Relaxed structures from a DFT study of SiH3CH3 adsorbed on Si-terminated C54-TiSi2(111)

They can include metastable forms and reference structures, such as a clean host or a free molecule. Learned potentials proposed many of the starting structures, and made any amorphous part.

A slab (CH6Si49Ti24), relaxed in rev-vdW-DF2 with the first 30 atoms held:
80
Lattice="11.8869 0 0 -3.2621 11.4608 0 0 0 25" pbc="T T F"
Si 0.07 2.651 6
Si 6.014 2.651 6
Si 2.945 6.471 6
Si 8.889 6.471 6
Si -0.123 10.292 6
Si 5.82 10.292 6
Si 3.042 1.896 6.934
Si 8.986 1.896 6.934
Si -0.026 5.716 6.934
Si 5.917 5.716 6.934
Si 2.849 9.536 6.934
Si 8.792 9.536 6.934
Ti 5.072 0.384 7.256
Ti 11.016 0.384 7.256
Ti 2.004 4.204 7.256
Ti 7.947 4.204 7.256
Ti -1.065 8.024 7.256
Ti 4.879 8.024 7.256
Ti -0.968 3.448 8.19
Ti 4.975 3.448 8.19
Ti 1.907 7.269 8.19
Ti 7.85 7.269 8.19
Ti -1.162 11.089 8.19
Ti 4.782 11.089 8.19
Si 1.062 1.936 8.512
Si 7.005 1.936 8.512
Si 3.937 5.757 8.512
Si 9.88 5.757 8.512
Si 0.868 9.577 8.512
Si 6.812 9.577 8.512
Si 3.782 8.871 9.445
Si 3.994 1.212 9.456
Si 9.939 1.209 9.457
Si 0.926 5.03 9.454
Si 6.867 5.035 9.459
Si -2.141 8.854 9.456
Si 2.916 3.449 9.726
Si 8.862 3.453 9.737
Si -0.146 7.278 9.736
Si 5.772 7.289 9.731
Si 2.725 11.105 9.738
Si 8.672 11.094 9.729
Si -0.054 2.697 10.542
Si 5.893 2.695 10.544
Si 2.829 6.538 10.514
Si 8.795 6.539 10.54
Si -0.242 10.343 10.54
Si 5.694 10.33 10.524
Ti 1.99 1.183 11.119
Ti 7.935 1.179 11.134
Ti -1.075 5.001 11.127
Ti 4.857 4.998 11.121
Ti 1.792 8.822 11.134
Ti 7.748 8.835 11.136
Ti 4.917 0.452 11.897
Ti 10.895 0.467 11.884
Ti 1.846 4.256 11.889
Ti 7.811 4.255 11.905
Ti -1.215 8.094 11.897
Ti 4.745 8.078 11.999
Si 6.722 6.545 12.147
Si 3.806 2.749 12.253
Si 9.759 2.746 12.263
Si 0.718 6.565 12.267
Si -2.33 10.396 12.271
Si 3.598 10.399 12.254
Si 3.04 6.367 12.845
Si 0.209 2.608 12.906
Si 6.141 2.616 12.905
Si 9.031 6.412 12.908
Si 0.004 10.25 12.901
Si 5.933 10.347 12.863
H 5.405 7.801 13.786
H 2.344 8.495 15.086
Si 4.745 7.789 15.191
H 3.422 9.891 15.343
H 4.548 6.344 15.511
C 3.251 8.836 15.602
H 5.935 8.303 15.943
H 3.084 8.774 16.69

A slab (CH6Si49Ti24), relaxed in rev-vdW-DF2 with the first 30 atoms held:
80
Lattice="11.8869 0 0 -3.2621 11.4608 0 0 0 25" pbc="T T F"
Si 0.07 2.651 6
Si 6.014 2.651 6
Si 2.945 6.471 6
Si 8.889 6.471 6
Si -0.123 10.292 6
Si 5.82 10.292 6
Si 3.042 1.896 6.934
Si 8.986 1.896 6.934
Si -0.026 5.716 6.934
Si 5.917 5.716 6.934
Si 2.849 9.536 6.934
Si 8.792 9.536 6.934
Ti 5.072 0.384 7.256
Ti 11.016 0.384 7.256
Ti 2.004 4.204 7.256
Ti 7.947 4.204 7.256
Ti -1.065 8.024 7.256
Ti 4.879 8.024 7.256
Ti -0.968 3.448 8.19
Ti 4.975 3.448 8.19
Ti 1.907 7.269 8.19
Ti 7.85 7.269 8.19
Ti -1.162 11.089 8.19
Ti 4.782 11.089 8.19
Si 1.062 1.936 8.512
Si 7.005 1.936 8.512
Si 3.937 5.757 8.512
Si 9.88 5.757 8.512
Si 0.868 9.577 8.512
Si 6.812 9.577 8.512
Si 9.918 1.23 9.445
Si 3.996 1.215 9.455
Si 0.927 5.029 9.458
Si 6.87 5.031 9.457
Si -2.145 8.855 9.46
Si 3.801 8.85 9.454
Si 2.922 3.454 9.728
Si 8.864 3.464 9.742
Si -0.149 7.273 9.737
Si 5.791 7.268 9.727
Si 2.729 11.099 9.737
Si 8.644 11.109 9.727
Si -0.058 2.687 10.519
Si 5.894 2.702 10.541
Si 2.821 6.518 10.542
Si 8.768 6.514 10.545
Si -0.213 10.361 10.54
Si 5.703 10.356 10.512
Ti 1.998 1.195 11.133
Ti 7.93 1.18 11.137
Ti -1.077 4.998 11.137
Ti 4.865 5.003 11.118
Ti 1.8 8.821 11.128
Ti 7.73 8.817 11.121
Ti 4.918 0.454 11.896
Ti 1.884 4.289 11.883
Ti 7.79 4.271 11.9
Ti -1.199 8.074 11.906
Ti 4.721 8.08 11.89
Ti 10.89 0.437 11.996
Si -2.288 10.362 12.137
Si 3.807 2.757 12.272
Si 9.727 2.755 12.271
Si 0.748 6.566 12.262
Si 6.679 6.571 12.255
Si 3.588 10.387 12.271
Si 5.905 10.208 12.846
Si 6.142 2.606 12.902
Si 0.177 2.715 12.853
Si 3.085 6.429 12.906
Si 9.013 6.439 12.906
Si 0.02 10.228 12.909
H 11.583 0.036 13.741
Si 10.881 0.236 15.123
H 9.686 1.122 15.174
H 7.269 10.313 15.563
H 0.684 1.936 15.834
H 1.306 0.278 16.029
C 0.416 0.915 16.141
H 0.137 0.939 17.205

A slab (CH6Si49Ti24), relaxed in rev-vdW-DF2 with the first 30 atoms held:
80
Lattice="11.8869 0 0 -3.2621 11.4608 0 0 0 25" pbc="T T F"
Si 0.07 2.651 6
Si 6.014 2.651 6
Si 2.945 6.471 6
Si 8.889 6.471 6
Si -0.123 10.292 6
Si 5.82 10.292 6
Si 3.042 1.896 6.934
Si 8.986 1.896 6.934
Si -0.026 5.716 6.934
Si 5.917 5.716 6.934
Si 2.849 9.536 6.934
Si 8.792 9.536 6.934
Ti 5.072 0.384 7.256
Ti 11.016 0.384 7.256
Ti 2.004 4.204 7.256
Ti 7.947 4.204 7.256
Ti -1.065 8.024 7.256
Ti 4.879 8.024 7.256
Ti -0.968 3.448 8.19
Ti 4.975 3.448 8.19
Ti 1.907 7.269 8.19
Ti 7.85 7.269 8.19
Ti -1.162 11.089 8.19
Ti 4.782 11.089 8.19
Si 1.062 1.936 8.512
Si 7.005 1.936 8.512
Si 3.937 5.757 8.512
Si 9.88 5.757 8.512
Si 0.868 9.577 8.512
Si 6.812 9.577 8.512
Si 6.849 5.05 9.445
Si 3.994 1.21 9.454
Si 9.935 1.215 9.46
Si 0.928 5.035 9.455
Si -2.142 8.85 9.458
Si 3.801 8.852 9.457
Si 2.923 3.458 9.737
Si 8.838 3.469 9.728
Si -0.146 7.274 9.728
Si 5.795 7.284 9.742
Si 2.722 11.089 9.727
Si 8.669 11.094 9.737
Si -0.019 2.721 10.54
Si 5.897 2.716 10.512
Si 2.826 6.522 10.541
Si 8.761 6.507 10.519
Si -0.247 10.338 10.542
Si 5.699 10.334 10.545
Ti 1.994 1.181 11.128
Ti 7.924 1.176 11.121
Ti -1.071 5.015 11.134
Ti 4.861 5 11.137
Ti 1.797 8.824 11.118
Ti 7.742 8.818 11.137
Ti 4.914 0.439 11.89
Ti 10.881 0.434 11.906
Ti 1.849 4.275 11.896
Ti -1.184 8.11 11.883
Ti 4.722 8.092 11.9
Ti 7.822 4.258 11.996
Si 9.792 2.722 12.138
Si 3.781 2.746 12.271
Si 0.739 6.578 12.272
Si 6.658 6.575 12.271
Si -2.321 10.386 12.262
Si 3.611 10.391 12.255
Si 6.099 2.567 12.845
Si 0.213 2.588 12.909
Si 3.074 6.426 12.902
Si 8.995 6.535 12.853
Si 0.017 10.249 12.906
Si 5.945 10.259 12.906
H 8.512 3.858 13.743
Si 7.804 4.059 15.123
H 6.606 4.94 15.169
H 7.459 2.674 15.565
H 9.479 5.771 15.841
H 10.115 4.118 16.033
C 9.22 4.747 16.145
H 8.938 4.764 17.209

A slab (CH6Si49Ti24), relaxed in rev-vdW-DF2 with the first 30 atoms held:
80
Lattice="11.8869 0 0 -3.2621 11.4608 0 0 0 25" pbc="T T F"
Si 0.07 2.651 6
Si 6.014 2.651 6
Si 2.945 6.471 6
Si 8.889 6.471 6
Si -0.123 10.292 6
Si 5.82 10.292 6
Si 3.042 1.896 6.934
Si 8.986 1.896 6.934
Si -0.026 5.716 6.934
Si 5.917 5.716 6.934
Si 2.849 9.536 6.934
Si 8.792 9.536 6.934
Ti 5.072 0.384 7.256
Ti 11.016 0.384 7.256
Ti 2.004 4.204 7.256
Ti 7.947 4.204 7.256
Ti -1.065 8.024 7.256
Ti 4.879 8.024 7.256
Ti -0.968 3.448 8.19
Ti 4.975 3.448 8.19
Ti 1.907 7.269 8.19
Ti 7.85 7.269 8.19
Ti -1.162 11.089 8.19
Ti 4.782 11.089 8.19
Si 1.062 1.936 8.512
Si 7.005 1.936 8.512
Si 3.937 5.757 8.512
Si 9.88 5.757 8.512
Si 0.868 9.577 8.512
Si 6.812 9.577 8.512
Si 3.782 8.87 9.445
Si 3.995 1.211 9.457
Si 9.938 1.209 9.458
Si 0.925 5.03 9.454
Si 6.867 5.035 9.46
Si -2.141 8.856 9.455
Si 2.916 3.447 9.727
Si 8.862 3.453 9.737
Si -0.146 7.279 9.738
Si 5.769 7.289 9.726
Si 2.727 11.104 9.743
Si 8.671 11.095 9.728
Si -0.054 2.698 10.542
Si 5.892 2.694 10.546
Si 2.827 6.533 10.509
Si 8.799 6.542 10.54
Si -0.242 10.342 10.541
Si 5.692 10.329 10.52
Ti 1.99 1.183 11.118
Ti 7.935 1.178 11.138
Ti -1.076 5 11.127
Ti 4.855 4.996 11.121
Ti 1.794 8.819 11.139
Ti 7.747 8.836 11.133
Ti 4.915 0.452 11.9
Ti 10.896 0.469 11.884
Ti 1.845 4.261 11.889
Ti 7.813 4.254 11.905
Ti -1.221 8.095 11.896
Ti 4.754 8.079 11.994
Si 6.724 6.543 12.133
Si 9.759 2.746 12.263
Si 3.803 2.751 12.258
Si 0.708 6.565 12.272
Si -2.329 10.398 12.27
Si 3.59 10.396 12.274
Si 3.025 6.396 12.838
Si 0.21 2.609 12.906
Si 6.138 2.62 12.907
Si 9.03 6.409 12.909
Si 0.005 10.246 12.902
Si 5.926 10.357 12.858
H 5.459 7.687 13.729
Si 4.807 7.967 15.123
H 3.498 8.673 15.171
H 3.996 5.649 15.634
H 5.858 8.861 15.703
H 5.762 5.787 15.807
C 4.807 6.303 15.984
H 4.689 6.447 17.069

A slab (CH6Si49Ti24), relaxed in rev-vdW-DF2 with the first 30 atoms held:
80
Lattice="11.8869 0 0 -3.2621 11.4608 0 0 0 25" pbc="T T F"
Si 0.07 2.651 6
Si 6.014 2.651 6
Si 2.945 6.471 6
Si 8.889 6.471 6
Si -0.123 10.292 6
Si 5.82 10.292 6
Si 3.042 1.896 6.934
Si 8.986 1.896 6.934
Si -0.026 5.716 6.934
Si 5.917 5.716 6.934
Si 2.849 9.536 6.934
Si 8.792 9.536 6.934
Ti 5.072 0.384 7.256
Ti 11.016 0.384 7.256
Ti 2.004 4.204 7.256
Ti 7.947 4.204 7.256
Ti -1.065 8.024 7.256
Ti 4.879 8.024 7.256
Ti -0.968 3.448 8.19
Ti 4.975 3.448 8.19
Ti 1.907 7.269 8.19
Ti 7.85 7.269 8.19
Ti -1.162 11.089 8.19
Ti 4.782 11.089 8.19
Si 1.062 1.936 8.512
Si 7.005 1.936 8.512
Si 3.937 5.757 8.512
Si 9.88 5.757 8.512
Si 0.868 9.577 8.512
Si 6.812 9.577 8.512
Si 3.996 1.209 9.457
Si 9.939 1.211 9.457
Si 0.922 5.035 9.458
Si 6.87 5.03 9.455
Si -2.158 8.866 9.453
Si 3.802 8.854 9.454
Si 8.86 3.448 9.727
Si 2.918 3.451 9.735
Si -0.165 7.286 9.738
Si 5.795 7.279 9.737
Si 2.729 11.093 9.728
Si 8.67 11.101 9.743
Si -0.053 2.697 10.546
Si 5.891 2.697 10.541
Si 2.844 6.537 10.541
Si 8.772 6.536 10.505
Si -0.25 10.33 10.523
Si 5.701 10.341 10.541
Ti 1.991 1.181 11.133
Ti 7.934 1.183 11.118
Ti -1.087 5.002 11.128
Ti 4.864 4.999 11.121
Ti 1.803 8.835 11.128
Ti 7.739 8.821 11.145
Ti 4.952 0.471 11.882
Ti 10.857 0.452 11.9
Ti 1.867 4.256 11.901
Ti 7.788 4.258 11.89
Ti 4.718 8.095 11.896
Ti -1.188 8.088 12
Si 0.779 6.551 12.157
Si 3.814 2.748 12.261
Si 9.749 2.751 12.254
Si 6.645 6.564 12.266
Si -2.352 10.403 12.279
Si 3.608 10.397 12.274
Si 8.962 6.393 12.831
Si 0.198 2.615 12.907
Si 6.15 2.61 12.906
Si 3.096 6.4 12.907
Si 5.942 10.25 12.901
Si -0.016 10.367 12.863
H -1.209 7.85 13.95
H 1.08 8.299 14.954
H 0.132 5.352 15.104
Si -0.303 7.801 15.189
C -0.362 6.038 15.807
H -1.403 5.706 15.939
H -1.023 8.74 16.101
H 0.148 5.964 16.779
